Relaxed structures from a DFT study of gaseous ZrF2Cl2; name: dichlorodifluorozirconium

They can include metastable forms and fragments. An ion may have rearranged or come apart. Learned potentials proposed many of the starting structures.

The neutral form of ZrF2Cl2 (2 Cl, 2 F and 1 Zr atoms, singlet), relaxed in ωB97X-D3(BJ):
5
pbc="F F F"
Zr 0.031 0.086 0.006
F -0.191 1.438 -1.29
F 1.005 0.799 1.456
Cl 1.214 -1.694 -0.919
Cl -2.058 -0.628 0.747

The cation of ZrF2Cl2 (2 Cl, 2 F and 1 Zr atoms, charge +1, doublet), relaxed in ωB97X-D3(BJ):
5
pbc="F F F"
Zr 0.125 0.382 -0.01
F -0.206 1.502 -1.443
F 1.088 1.154 1.368
Cl 0.634 -1.911 -0.534
Cl -1.641 -1.128 0.619

The anion of ZrF2Cl2 (2 Cl, 2 F and 1 Zr atoms, charge -1, doublet), relaxed in ωB97X-D3(BJ):
5
pbc="F F F"
Zr 0.023 0.06 0.004
F -0.432 1.094 -1.604
F 0.988 0.331 1.694
Cl 1.658 -1.439 -1.046
Cl -2.237 -0.045 0.953
